Relaxed structures from a DFT study of Ru(dmpd)2 adsorbed on Ru(0001) precovered with 10.1 H per nm²

They can include metastable forms and reference structures, such as a clean host or a free molecule. Learned potentials proposed many of the starting structures, and made any amorphous part.

A slab (C14H38Ru101), relaxed in rev-vdW-DF2 with the first 50 atoms held:
153
Lattice="13.5531 0 0 -6.7765 11.7373 0 0 0 27.5" pbc="T T F"
Ru 0 1.565 6
Ru 2.711 1.565 6
Ru 5.421 1.565 6
Ru 8.132 1.565 6
Ru 10.842 1.565 6
Ru -1.355 3.912 6
Ru 1.355 3.912 6
Ru 4.066 3.912 6
Ru 6.777 3.912 6
Ru 9.487 3.912 6
Ru -2.711 6.26 6
Ru 0 6.26 6
Ru 2.711 6.26 6
Ru 5.421 6.26 6
Ru 8.132 6.26 6
Ru -4.066 8.607 6
Ru -1.355 8.607 6
Ru 1.355 8.607 6
Ru 4.066 8.607 6
Ru 6.776 8.607 6
Ru -5.421 10.955 6
Ru -2.711 10.955 6
Ru 0 10.955 6
Ru 2.711 10.955 6
Ru 5.421 10.955 6
Ru 1.355 0.782 8.138
Ru 4.066 0.782 8.138
Ru 6.777 0.782 8.138
Ru 9.487 0.782 8.138
Ru 12.198 0.782 8.138
Ru 0 3.13 8.138
Ru 2.711 3.13 8.138
Ru 5.421 3.13 8.138
Ru 8.132 3.13 8.138
Ru 10.843 3.13 8.138
Ru -1.355 5.477 8.138
Ru 1.355 5.477 8.138
Ru 4.066 5.477 8.138
Ru 6.777 5.477 8.138
Ru 9.487 5.477 8.138
Ru -2.711 7.825 8.138
Ru 0 7.825 8.138
Ru 2.711 7.825 8.138
Ru 5.421 7.825 8.138
Ru 8.132 7.825 8.138
Ru -4.066 10.172 8.138
Ru -1.355 10.172 8.138
Ru 1.355 10.172 8.138
Ru 4.066 10.172 8.138
Ru 6.777 10.172 8.138
Ru -5.414 10.949 10.229
Ru 0.007 1.564 10.268
Ru 2.713 1.558 10.267
Ru 5.426 1.567 10.253
Ru 8.135 1.562 10.269
Ru 10.849 1.563 10.267
Ru -1.354 3.911 10.264
Ru 1.364 3.913 10.265
Ru 4.073 3.908 10.256
Ru 6.771 3.913 10.27
Ru 9.49 3.912 10.265
Ru -2.707 6.261 10.266
Ru 0.005 6.258 10.267
Ru 2.712 6.26 10.262
Ru 5.421 6.258 10.255
Ru 8.13 6.258 10.263
Ru -4.065 8.618 10.264
Ru -1.358 8.612 10.269
Ru 1.36 8.604 10.268
Ru 4.068 8.602 10.265
Ru 6.781 8.611 10.265
Ru 5.422 10.948 10.268
Ru -2.723 10.951 10.279
Ru -0.006 10.953 10.272
Ru 2.714 10.952 10.263
Ru 1.344 0.76 12.33
Ru 4.11 0.799 12.347
Ru 6.772 0.81 12.329
Ru 5.442 3.104 12.338
Ru -2.725 7.816 12.325
Ru 8.133 7.794 12.313
Ru -1.359 10.174 12.339
Ru 6.788 10.18 12.343
Ru 9.475 0.797 12.393
Ru 12.203 0.781 12.355
Ru 0.005 3.108 12.387
Ru 2.723 3.129 12.351
Ru 8.116 3.12 12.361
Ru 10.84 3.129 12.39
Ru -1.374 5.483 12.391
Ru 1.356 5.474 12.389
Ru 4.081 5.465 12.392
Ru 6.793 5.484 12.366
Ru 9.48 5.496 12.355
Ru -0.019 7.836 12.398
Ru 2.714 7.826 12.39
Ru 5.453 7.813 12.362
Ru -4.059 10.138 12.45
Ru 1.339 10.18 12.389
Ru 4.085 10.175 12.39
H 8.124 0.016 13.415
H -1.329 2.332 13.435
H 1.377 2.32 13.403
H 9.467 2.342 13.438
H -2.722 4.715 13.43
H -0.002 4.689 13.417
H 2.736 4.676 13.429
H 5.424 4.688 13.417
H 8.115 4.739 13.43
H 1.35 7.042 13.425
H 4.097 7.026 13.418
H -1.376 7.055 13.435
H -0.01 9.395 13.44
H 2.713 9.395 13.421
H 5.458 9.371 13.418
H 4.092 11.724 13.428
H 3.318 1.017 14.198
C -5.114 10.805 14.272
H 1.732 0.151 14.51
H 7.42 10.441 14.521
H 8.074 8.18 14.579
C -4.063 9.858 14.692
C 4.158 0.916 14.93
H 4.693 1.845 15.132
H -3.823 7.722 15.088
C -4.589 8.508 15.16
H 0.084 11.462 15.174
C -2.799 10.21 15.346
C -2.047 11.424 15.367
H -2.289 9.347 15.789
C -0.671 11.436 15.976
H 0.566 1.214 16.072
H 1.72 2.654 16.162
H -4.924 8.575 16.21
Ru 2.905 0.009 16.518
C 1.445 1.668 16.546
H 6.251 0.592 16.601
H -0.48 10.54 16.582
C 1.815 1.303 17.858
H -6.257 11.205 18.025
C -5.258 11.633 18.171
H 3.093 2.981 18.332
H -2.021 10.698 18.312
H -3.535 8.732 18.39
C -2.855 11.407 18.354
H 8.244 8.957 18.456
C -4.163 10.796 18.495
C 2.395 2.292 18.83
C -4.345 9.341 18.817
H 4.189 0.598 18.86
H 1.572 2.896 19.248
H 2.9 1.816 19.679
H -4.317 9.199 19.91

A slab (C14H38Ru101), relaxed in rev-vdW-DF2 with the first 50 atoms held:
153
Lattice="13.5531 0 0 -6.7765 11.7373 0 0 0 27.5" pbc="T T F"
Ru 0 1.565 6
Ru 2.711 1.565 6
Ru 5.421 1.565 6
Ru 8.132 1.565 6
Ru 10.842 1.565 6
Ru -1.355 3.912 6
Ru 1.355 3.912 6
Ru 4.066 3.912 6
Ru 6.777 3.912 6
Ru 9.487 3.912 6
Ru -2.711 6.26 6
Ru 0 6.26 6
Ru 2.711 6.26 6
Ru 5.421 6.26 6
Ru 8.132 6.26 6
Ru -4.066 8.607 6
Ru -1.355 8.607 6
Ru 1.355 8.607 6
Ru 4.066 8.607 6
Ru 6.776 8.607 6
Ru -5.421 10.955 6
Ru -2.711 10.955 6
Ru 0 10.955 6
Ru 2.711 10.955 6
Ru 5.421 10.955 6
Ru 1.355 0.782 8.138
Ru 4.066 0.782 8.138
Ru 6.777 0.782 8.138
Ru 9.487 0.782 8.138
Ru 12.198 0.782 8.138
Ru 0 3.13 8.138
Ru 2.711 3.13 8.138
Ru 5.421 3.13 8.138
Ru 8.132 3.13 8.138
Ru 10.843 3.13 8.138
Ru -1.355 5.477 8.138
Ru 1.355 5.477 8.138
Ru 4.066 5.477 8.138
Ru 6.777 5.477 8.138
Ru 9.487 5.477 8.138
Ru -2.711 7.825 8.138
Ru 0 7.825 8.138
Ru 2.711 7.825 8.138
Ru 5.421 7.825 8.138
Ru 8.132 7.825 8.138
Ru -4.066 10.172 8.138
Ru -1.355 10.172 8.138
Ru 1.355 10.172 8.138
Ru 4.066 10.172 8.138
Ru 6.777 10.172 8.138
Ru -5.413 10.948 10.241
Ru 0.003 1.568 10.259
Ru 2.712 1.56 10.266
Ru 5.429 1.568 10.26
Ru 8.136 1.562 10.269
Ru 10.85 1.56 10.266
Ru -1.349 3.913 10.267
Ru 1.365 3.912 10.259
Ru 4.063 3.913 10.261
Ru 6.774 3.913 10.271
Ru 9.49 3.908 10.263
Ru -2.707 6.262 10.271
Ru 0.001 6.259 10.265
Ru 2.71 6.26 10.254
Ru 5.422 6.255 10.25
Ru 8.134 6.263 10.268
Ru -4.063 8.617 10.269
Ru -1.353 8.613 10.265
Ru 1.362 8.603 10.265
Ru 4.068 8.604 10.259
Ru 6.772 8.613 10.268
Ru -0.004 10.948 10.267
Ru 5.424 10.948 10.263
Ru -2.721 10.952 10.281
Ru 2.713 10.953 10.263
Ru 1.348 0.784 12.32
Ru 4.096 0.805 12.344
Ru 6.771 0.783 12.349
Ru 2.704 3.118 12.33
Ru 5.431 7.798 12.339
Ru 8.113 7.813 12.327
Ru -1.367 10.173 12.34
Ru 6.794 10.168 12.349
Ru 9.496 0.788 12.389
Ru 12.209 0.795 12.35
Ru 0.022 3.103 12.361
Ru 5.418 3.121 12.352
Ru 8.131 3.126 12.386
Ru 10.849 3.128 12.391
Ru -1.357 5.473 12.389
Ru 1.376 5.464 12.392
Ru 4.083 5.493 12.362
Ru 6.77 5.507 12.366
Ru 9.472 5.482 12.387
Ru -2.71 7.837 12.356
Ru -0.018 7.835 12.396
Ru 2.733 7.814 12.361
Ru -4.072 10.155 12.44
Ru 1.336 10.181 12.39
Ru 4.082 10.151 12.389
H -1.299 2.316 13.438
H 6.737 2.328 13.428
H 9.492 2.348 13.437
H 0.025 4.678 13.414
H 2.719 4.691 13.422
H 5.403 4.734 13.424
H 8.123 4.72 13.426
H 10.839 4.691 13.43
H -4.059 7.039 13.392
H 1.37 7.028 13.412
H -1.354 7.062 13.436
H -0.008 9.397 13.44
H 2.723 9.383 13.415
H 5.431 9.356 13.416
H 1.355 11.729 13.418
H 4.1 11.717 13.417
H 3.235 1.194 14.165
C -5.214 10.985 14.182
H 1.618 0.366 14.349
H 7.296 10.661 14.423
H 7.905 8.422 14.735
C -4.255 10.101 14.862
C 4.027 1.094 14.954
H 4.574 2.02 15.139
H -0.052 11.58 15.189
C -4.862 8.816 15.403
C -2.942 10.4 15.398
C -2.179 11.607 15.398
H -4.103 8.032 15.53
H 0.438 1.418 15.947
H -2.453 9.537 15.864
H 1.585 2.864 16.036
C -0.8 11.607 15.999
C 1.294 1.892 16.444
H 8.217 9.011 16.378
Ru 2.749 0.221 16.512
H 6.15 0.786 16.582
H -0.628 10.733 16.641
C 1.622 1.565 17.775
H -6.455 11.472 17.994
C 1.318 0.17 18.134
H 2.889 3.259 18.228
H -2.222 10.983 18.392
C -3.056 11.694 18.384
H -3.748 9.022 18.52
C -4.368 11.092 18.526
H 8.033 9.255 18.591
C 2.176 2.587 18.729
H 3.979 0.908 18.849
C -4.551 9.656 18.921
H 1.342 3.206 19.101
H 2.655 2.141 19.608
H -4.515 9.572 20.02

A slab (C14H38Ru101), relaxed in rev-vdW-DF2 with the first 50 atoms held:
153
Lattice="13.5531 0 0 -6.7765 11.7373 0 0 0 27.5" pbc="T T F"
Ru 0 1.565 6
Ru 2.711 1.565 6
Ru 5.421 1.565 6
Ru 8.132 1.565 6
Ru 10.842 1.565 6
Ru -1.355 3.912 6
Ru 1.355 3.912 6
Ru 4.066 3.912 6
Ru 6.777 3.912 6
Ru 9.487 3.912 6
Ru -2.711 6.26 6
Ru 0 6.26 6
Ru 2.711 6.26 6
Ru 5.421 6.26 6
Ru 8.132 6.26 6
Ru -4.066 8.607 6
Ru -1.355 8.607 6
Ru 1.355 8.607 6
Ru 4.066 8.607 6
Ru 6.776 8.607 6
Ru -5.421 10.955 6
Ru -2.711 10.955 6
Ru 0 10.955 6
Ru 2.711 10.955 6
Ru 5.421 10.955 6
Ru 1.355 0.782 8.138
Ru 4.066 0.782 8.138
Ru 6.777 0.782 8.138
Ru 9.487 0.782 8.138
Ru 12.198 0.782 8.138
Ru 0 3.13 8.138
Ru 2.711 3.13 8.138
Ru 5.421 3.13 8.138
Ru 8.132 3.13 8.138
Ru 10.843 3.13 8.138
Ru -1.355 5.477 8.138
Ru 1.355 5.477 8.138
Ru 4.066 5.477 8.138
Ru 6.777 5.477 8.138
Ru 9.487 5.477 8.138
Ru -2.711 7.825 8.138
Ru 0 7.825 8.138
Ru 2.711 7.825 8.138
Ru 5.421 7.825 8.138
Ru 8.132 7.825 8.138
Ru -4.066 10.172 8.138
Ru -1.355 10.172 8.138
Ru 1.355 10.172 8.138
Ru 4.066 10.172 8.138
Ru 6.777 10.172 8.138
Ru 2.705 10.951 10.232
Ru 0 1.56 10.268
Ru 2.709 1.563 10.266
Ru 5.426 1.567 10.262
Ru 8.135 1.558 10.266
Ru 10.839 1.571 10.274
Ru -1.354 3.91 10.257
Ru 1.356 3.91 10.27
Ru 4.071 3.912 10.273
Ru 6.777 3.913 10.253
Ru 9.483 3.912 10.26
Ru -2.712 6.259 10.259
Ru -0.003 6.267 10.272
Ru 2.711 6.252 10.261
Ru 5.423 6.258 10.253
Ru 8.138 6.258 10.264
Ru -4.067 8.604 10.264
Ru -1.347 8.606 10.267
Ru 1.359 8.617 10.278
Ru 4.061 8.61 10.267
Ru 6.778 8.6 10.269
Ru -2.707 10.947 10.264
Ru 0.011 10.945 10.263
Ru -5.418 10.955 10.262
Ru 5.421 10.951 10.27
Ru 6.748 0.793 12.314
Ru 9.496 0.766 12.344
Ru 1.362 5.488 12.348
Ru 0.016 7.823 12.344
Ru 2.71 7.788 12.349
Ru -1.352 10.187 12.326
Ru 4.055 10.192 12.328
Ru 1.353 0.787 12.392
Ru 4.094 0.779 12.354
Ru 12.195 0.777 12.357
Ru -0.012 3.13 12.392
Ru 2.712 3.126 12.39
Ru 5.441 3.101 12.364
Ru 8.127 3.121 12.361
Ru 10.838 3.14 12.362
Ru -1.365 5.47 12.358
Ru 4.057 5.489 12.357
Ru 6.76 5.469 12.39
Ru 9.514 5.459 12.363
Ru -2.692 7.811 12.398
Ru 5.414 7.814 12.352
Ru 8.129 7.826 12.389
Ru -4.046 10.182 12.389
Ru 1.327 10.184 12.449
Ru 6.762 10.178 12.389
H 4.116 2.319 13.432
H 9.457 2.348 13.411
H 1.35 2.352 13.435
H 12.169 2.352 13.429
H -0.024 4.689 13.408
H 2.714 4.732 13.427
H 5.436 4.699 13.42
H 8.124 4.672 13.411
H -4.046 7.033 13.422
H -1.366 7.036 13.433
H 6.752 7.027 13.427
H -5.421 9.393 13.419
H -2.688 9.391 13.425
H 5.392 9.387 13.404
H -4.041 11.734 13.422
H 6.75 11.722 13.439
H 3.304 8.396 14.217
C 2.415 10.788 14.274
H 9.378 0.119 14.515
H 3.323 10.195 14.511
H 7.088 0.664 14.566
C 1.075 10.345 14.701
C 2.821 7.747 14.989
H -0.904 11.189 15.082
H 0.489 5.93 15.16
H 3.372 6.829 15.199
C 0.156 11.47 15.155
C 0.744 9.065 15.331
C 1.454 7.825 15.38
H -0.271 9.035 15.743
C 0.79 6.612 15.973
H 4.711 10.822 16.135
H 7.153 0.004 16.202
H 5.482 9.148 16.275
H -0.114 6.869 16.541
Ru 2.57 9.29 16.546
H 1.485 6.065 16.626
C 4.713 9.841 16.627
C 4.184 9.695 17.925
H 3.117 11.677 18.061
C 3.051 10.592 18.205
H 0.77 8.109 18.306
H -0.315 10.344 18.343
H 5.099 7.805 18.447
C 1.776 8.539 18.367
H 7.45 0.093 18.464
C 1.809 9.983 18.507
C 0.578 10.789 18.804
H 2.476 7.887 18.892
C 4.783 8.744 18.925
H 5.68 9.214 19.361
H 4.109 8.516 19.759
H 0.405 10.809 19.893

A slab (C14H38Ru101), relaxed in rev-vdW-DF2 with the first 50 atoms held:
153
Lattice="13.5531 0 0 -6.7765 11.7373 0 0 0 27.5" pbc="T T F"
Ru 0 1.565 6
Ru 2.711 1.565 6
Ru 5.421 1.565 6
Ru 8.132 1.565 6
Ru 10.842 1.565 6
Ru -1.355 3.912 6
Ru 1.355 3.912 6
Ru 4.066 3.912 6
Ru 6.777 3.912 6
Ru 9.487 3.912 6
Ru -2.711 6.26 6
Ru 0 6.26 6
Ru 2.711 6.26 6
Ru 5.421 6.26 6
Ru 8.132 6.26 6
Ru -4.066 8.607 6
Ru -1.355 8.607 6
Ru 1.355 8.607 6
Ru 4.066 8.607 6
Ru 6.776 8.607 6
Ru -5.421 10.955 6
Ru -2.711 10.955 6
Ru 0 10.955 6
Ru 2.711 10.955 6
Ru 5.421 10.955 6
Ru 1.355 0.782 8.138
Ru 4.066 0.782 8.138
Ru 6.777 0.782 8.138
Ru 9.487 0.782 8.138
Ru 12.198 0.782 8.138
Ru 0 3.13 8.138
Ru 2.711 3.13 8.138
Ru 5.421 3.13 8.138
Ru 8.132 3.13 8.138
Ru 10.843 3.13 8.138
Ru -1.355 5.477 8.138
Ru 1.355 5.477 8.138
Ru 4.066 5.477 8.138
Ru 6.777 5.477 8.138
Ru 9.487 5.477 8.138
Ru -2.711 7.825 8.138
Ru 0 7.825 8.138
Ru 2.711 7.825 8.138
Ru 5.421 7.825 8.138
Ru 8.132 7.825 8.138
Ru -4.066 10.172 8.138
Ru -1.355 10.172 8.138
Ru 1.355 10.172 8.138
Ru 4.066 10.172 8.138
Ru 6.777 10.172 8.138
Ru 2.704 10.951 10.231
Ru 0.001 1.56 10.271
Ru 2.711 1.562 10.267
Ru 5.425 1.567 10.262
Ru 8.136 1.56 10.266
Ru 10.84 1.569 10.269
Ru -1.355 3.911 10.263
Ru 1.355 3.911 10.272
Ru 4.071 3.912 10.273
Ru 6.777 3.912 10.254
Ru 9.484 3.914 10.268
Ru -2.715 6.258 10.267
Ru -0.001 6.267 10.268
Ru 2.711 6.252 10.259
Ru 5.423 6.258 10.252
Ru 8.135 6.259 10.259
Ru -4.068 8.604 10.258
Ru -1.348 8.605 10.264
Ru 1.358 8.618 10.276
Ru 4.061 8.61 10.267
Ru 6.776 8.602 10.266
Ru 0.007 10.942 10.269
Ru 5.422 10.95 10.27
Ru -5.418 10.953 10.265
Ru -2.708 10.95 10.258
Ru 6.755 0.793 12.316
Ru 9.492 0.767 12.341
Ru 1.363 5.484 12.347
Ru -0.003 7.837 12.34
Ru 2.709 7.789 12.347
Ru -1.376 10.17 12.311
Ru 4.053 10.19 12.328
Ru 1.355 0.782 12.393
Ru 4.092 0.762 12.353
Ru 12.199 0.778 12.355
Ru 0.007 3.12 12.393
Ru 2.714 3.124 12.389
Ru 5.44 3.1 12.366
Ru 8.107 3.109 12.363
Ru 10.839 3.112 12.389
Ru -1.344 5.485 12.385
Ru 4.057 5.492 12.357
Ru 6.759 5.466 12.387
Ru 9.493 5.472 12.39
Ru 5.411 7.813 12.351
Ru 8.148 7.837 12.387
Ru -2.694 7.856 12.37
Ru -4.028 10.167 12.364
Ru 6.761 10.179 12.39
Ru 1.326 10.185 12.451
H 1.358 2.348 13.444
H 4.114 2.316 13.426
H 9.453 2.328 13.416
H 12.171 2.328 13.436
H -2.712 4.695 13.425
H -0.002 4.702 13.412
H 2.719 4.737 13.427
H 5.432 4.703 13.419
H 8.105 4.681 13.415
H 6.757 7.032 13.413
H -4.063 7.065 13.422
H -1.351 7.079 13.431
H -5.405 9.386 13.416
H 5.391 9.384 13.404
H -4.018 11.713 13.423
H 6.751 11.717 13.44
H 3.279 8.388 14.219
C 2.409 10.786 14.283
H 9.376 0.116 14.521
H 3.315 10.188 14.519
H 7.082 0.668 14.552
C 1.067 10.347 14.703
C 2.798 7.744 14.995
H -0.917 11.194 15.058
C 0.143 11.474 15.142
H 0.439 5.95 15.191
H 3.346 6.825 15.206
C 0.732 9.074 15.342
C 1.434 7.831 15.395
H -0.281 9.051 15.759
C 0.765 6.626 15.998
H 4.748 10.772 16.119
H 7.127 0.015 16.19
H 5.472 9.077 16.265
Ru 2.566 9.298 16.545
H 1.465 6.068 16.638
H -0.123 6.895 16.586
C 4.724 9.794 16.615
C 4.194 9.668 17.916
H 3.186 11.681 18.033
C 3.088 10.6 18.19
H 0.733 8.19 18.32
H -0.284 10.455 18.338
H 7.526 0.175 18.434
H 5.061 7.759 18.45
C 1.751 8.589 18.376
C 1.829 10.033 18.5
C 0.624 10.88 18.789
H 2.432 7.922 18.906
C 4.769 8.709 18.922
H 5.679 9.159 19.354
H 4.09 8.505 19.759
H 0.456 10.922 19.878

A slab (C14H38Ru101), relaxed in rev-vdW-DF2 with the first 50 atoms held:
153
Lattice="13.5531 0 0 -6.7765 11.7373 0 0 0 27.5" pbc="T T F"
Ru 0 1.565 6
Ru 2.711 1.565 6
Ru 5.421 1.565 6
Ru 8.132 1.565 6
Ru 10.842 1.565 6
Ru -1.355 3.912 6
Ru 1.355 3.912 6
Ru 4.066 3.912 6
Ru 6.777 3.912 6
Ru 9.487 3.912 6
Ru -2.711 6.26 6
Ru 0 6.26 6
Ru 2.711 6.26 6
Ru 5.421 6.26 6
Ru 8.132 6.26 6
Ru -4.066 8.607 6
Ru -1.355 8.607 6
Ru 1.355 8.607 6
Ru 4.066 8.607 6
Ru 6.776 8.607 6
Ru -5.421 10.955 6
Ru -2.711 10.955 6
Ru 0 10.955 6
Ru 2.711 10.955 6
Ru 5.421 10.955 6
Ru 1.355 0.782 8.138
Ru 4.066 0.782 8.138
Ru 6.777 0.782 8.138
Ru 9.487 0.782 8.138
Ru 12.198 0.782 8.138
Ru 0 3.13 8.138
Ru 2.711 3.13 8.138
Ru 5.421 3.13 8.138
Ru 8.132 3.13 8.138
Ru 10.843 3.13 8.138
Ru -1.355 5.477 8.138
Ru 1.355 5.477 8.138
Ru 4.066 5.477 8.138
Ru 6.777 5.477 8.138
Ru 9.487 5.477 8.138
Ru -2.711 7.825 8.138
Ru 0 7.825 8.138
Ru 2.711 7.825 8.138
Ru 5.421 7.825 8.138
Ru 8.132 7.825 8.138
Ru -4.066 10.172 8.138
Ru -1.355 10.172 8.138
Ru 1.355 10.172 8.138
Ru 4.066 10.172 8.138
Ru 6.777 10.172 8.138
Ru -0.005 1.57 10.254
Ru 2.71 1.561 10.258
Ru 5.425 1.564 10.268
Ru 8.136 1.567 10.26
Ru 10.844 1.558 10.273
Ru -1.351 3.912 10.262
Ru 1.365 3.91 10.254
Ru 4.064 3.914 10.271
Ru 6.774 3.913 10.267
Ru 9.491 3.911 10.262
Ru -2.711 6.257 10.272
Ru -0.001 6.26 10.259
Ru 2.708 6.26 10.264
Ru 5.425 6.255 10.26
Ru 8.136 6.261 10.259
Ru -4.065 8.608 10.268
Ru -1.356 8.605 10.265
Ru 1.361 8.61 10.275
Ru 4.071 8.602 10.261
Ru 6.769 8.609 10.263
Ru 0 10.95 10.259
Ru -5.419 10.957 10.257
Ru -2.712 10.958 10.272
Ru 2.714 10.954 10.26
Ru 5.429 10.951 10.261
Ru 1.339 0.784 12.338
Ru 0.021 3.13 12.339
Ru 2.71 3.105 12.344
Ru 6.796 5.489 12.344
Ru 5.435 7.804 12.345
Ru 8.106 7.822 12.342
Ru 6.808 10.16 12.344
Ru 4.047 0.822 12.367
Ru 6.785 0.78 12.36
Ru 9.46 0.77 12.365
Ru 12.241 0.778 12.364
Ru 5.416 3.134 12.369
Ru 8.129 3.134 12.363
Ru 10.853 3.15 12.394
Ru -1.335 5.467 12.364
Ru 1.349 5.454 12.362
Ru 4.079 5.498 12.369
Ru 9.446 5.475 12.368
Ru -2.732 7.833 12.396
Ru 0.003 7.8 12.393
Ru 2.739 7.81 12.367
Ru -4.096 10.171 12.367
Ru -1.344 10.18 12.386
Ru 1.358 10.2 12.371
Ru 4.074 10.169 12.392
H 2.66 0.033 13.424
H 5.425 0.007 13.403
H -1.314 2.345 13.42
H 6.774 2.346 13.423
H 9.484 2.369 13.408
H 2.688 4.674 13.409
H 5.421 4.727 13.422
H 10.839 4.678 13.425
H -1.342 7.032 13.428
H 1.359 7.015 13.417
H 9.44 7.042 13.428
H -2.728 9.394 13.423
H -0.005 9.384 13.41
H 2.744 9.397 13.413
H 5.439 9.384 13.416
H 4.084 11.712 13.401
H 8.41 0.36 15.243
H 10.199 1.02 15.335
H 0.296 10.846 15.319
H 5.501 1.25 15.642
H 2.356 8.316 15.558
C 1.228 11.218 15.751
H 0.705 8.588 16.138
H -1.963 11.404 16.11
C 10.445 1.399 16.335
H 11.546 1.491 16.361
H 10.023 2.41 16.446
C 1.764 8.782 16.366
C 2.046 10.255 16.427
C 5.024 0.689 16.457
H 4.058 1.179 16.667
H 6.872 2.532 17.16
H 2.029 8.276 17.306
C 3.036 10.768 17.317
C 9.999 0.488 17.438
C 5.863 0.715 17.704
Ru 1.19 11.696 17.919
C 6.749 1.807 17.97
H 3.549 10.078 17.995
H -1.381 10.392 18.27
C -0.846 11.307 18.547
C 9.751 0.944 18.762
H 9.744 2.022 18.947
H 6.873 2.225 18.967
H 0.787 9.346 19.207
H 10.028 0.327 19.622
C 1.046 10.325 19.623
C 0.071 11.358 19.701
H 1.86 10.314 20.356
H 6.172 1.464 20.646
C 6.702 0.533 20.885
H 7.682 0.779 21.32
H 6.111 0.023 21.666

A slab (C14H38Ru101), relaxed in rev-vdW-DF2 with the first 50 atoms held:
153
Lattice="13.5531 0 0 -6.7765 11.7373 0 0 0 27.5" pbc="T T F"
Ru 0 1.565 6
Ru 2.711 1.565 6
Ru 5.421 1.565 6
Ru 8.132 1.565 6
Ru 10.842 1.565 6
Ru -1.355 3.912 6
Ru 1.355 3.912 6
Ru 4.066 3.912 6
Ru 6.776 3.912 6
Ru 9.487 3.912 6
Ru -2.711 6.26 6
Ru 0 6.26 6
Ru 2.711 6.26 6
Ru 5.421 6.26 6
Ru 8.132 6.26 6
Ru -4.066 8.607 6
Ru -1.355 8.607 6
Ru 1.355 8.607 6
Ru 4.066 8.607 6
Ru 6.776 8.607 6
Ru -5.421 10.955 6
Ru -2.711 10.955 6
Ru 0 10.955 6
Ru 2.711 10.955 6
Ru 5.421 10.955 6
Ru 1.355 0.782 8.138
Ru 4.066 0.782 8.138
Ru 6.776 0.782 8.138
Ru 9.487 0.782 8.138
Ru 12.198 0.782 8.138
Ru 0 3.13 8.138
Ru 2.711 3.13 8.138
Ru 5.421 3.13 8.138
Ru 8.132 3.13 8.138
Ru 10.842 3.13 8.138
Ru -1.355 5.477 8.138
Ru 1.355 5.477 8.138
Ru 4.066 5.477 8.138
Ru 6.776 5.477 8.138
Ru 9.487 5.477 8.138
Ru -2.711 7.825 8.138
Ru 0 7.825 8.138
Ru 2.711 7.825 8.138
Ru 5.421 7.825 8.138
Ru 8.132 7.825 8.138
Ru -4.066 10.172 8.138
Ru -1.355 10.172 8.138
Ru 1.355 10.172 8.138
Ru 4.066 10.172 8.138
Ru 6.776 10.172 8.138
Ru -0.005 1.57 10.255
Ru 2.709 1.561 10.257
Ru 5.424 1.563 10.267
Ru 8.136 1.567 10.26
Ru 10.843 1.557 10.273
Ru -1.351 3.912 10.262
Ru 1.365 3.909 10.254
Ru 4.064 3.914 10.271
Ru 6.774 3.913 10.267
Ru 9.491 3.911 10.261
Ru -2.711 6.256 10.272
Ru -0.001 6.26 10.26
Ru 2.708 6.26 10.264
Ru 5.425 6.255 10.26
Ru 8.136 6.261 10.259
Ru -4.065 8.607 10.269
Ru -1.356 8.605 10.265
Ru 1.361 8.609 10.275
Ru 4.071 8.602 10.261
Ru 6.769 8.609 10.263
Ru 0 10.949 10.258
Ru -5.419 10.957 10.257
Ru -2.713 10.958 10.273
Ru 2.714 10.954 10.26
Ru 5.429 10.951 10.262
Ru 1.339 0.784 12.338
Ru 0.021 3.13 12.339
Ru 2.71 3.105 12.344
Ru 6.796 5.489 12.344
Ru 5.435 7.804 12.346
Ru 8.106 7.822 12.342
Ru 6.808 10.159 12.344
Ru 4.046 0.822 12.367
Ru 6.784 0.778 12.358
Ru 9.459 0.769 12.368
Ru 12.24 0.777 12.365
Ru 5.416 3.134 12.367
Ru 8.129 3.135 12.362
Ru 10.853 3.15 12.394
Ru -1.335 5.467 12.365
Ru 1.348 5.454 12.363
Ru 4.078 5.498 12.369
Ru 9.445 5.475 12.368
Ru -2.731 7.833 12.396
Ru 0.004 7.8 12.393
Ru 2.738 7.81 12.367
Ru -4.096 10.171 12.367
Ru -1.343 10.18 12.388
Ru 1.357 10.198 12.368
Ru 4.073 10.169 12.393
H 2.66 0.034 13.424
H 5.42 0.008 13.404
H -1.313 2.346 13.419
H 6.778 2.35 13.416
H 9.484 2.37 13.409
H 2.688 4.673 13.41
H 5.421 4.726 13.423
H 10.839 4.678 13.426
H -1.342 7.032 13.428
H 1.361 7.014 13.419
H 9.44 7.041 13.428
H -2.728 9.393 13.423
H -0.002 9.393 13.415
H 2.741 9.398 13.416
H 5.439 9.383 13.415
H 4.083 11.712 13.404
H 8.55 0.668 15.238
H 0.317 11.291 15.271
H 10.426 1.107 15.368
H 5.642 1.801 15.541
H 2.113 8.578 15.624
C 1.262 11.579 15.739
H 4.859 0.264 16.01
H 0.475 9.016 16.137
C 5.12 1.276 16.352
C 10.62 1.522 16.364
H 10.239 2.555 16.401
C 1.538 9.111 16.402
H 11.719 1.569 16.467
H 4.178 1.819 16.539
C 1.958 10.551 16.456
H 7.096 2.987 17.062
H 1.717 8.598 17.358
C 2.962 10.984 17.371
C 10.058 0.682 17.473
C 5.935 1.265 17.614
Ru 7.968 0.353 17.898
C 6.898 2.29 17.882
H 3.388 10.261 18.076
H -1.485 10.998 18.208
C 5.892 0.137 18.48
C 9.813 1.196 18.774
H 9.904 2.274 18.933
H 7.027 2.72 18.873
H 0.57 9.811 19.222
C 0.896 10.775 19.626
C 6.779 0.143 19.657
H 9.996 0.58 19.659
H 1.687 10.715 20.381
H 6.215 2.051 20.543
C 6.67 1.091 20.818
H 7.654 1.277 21.274
H 6.024 0.644 21.593
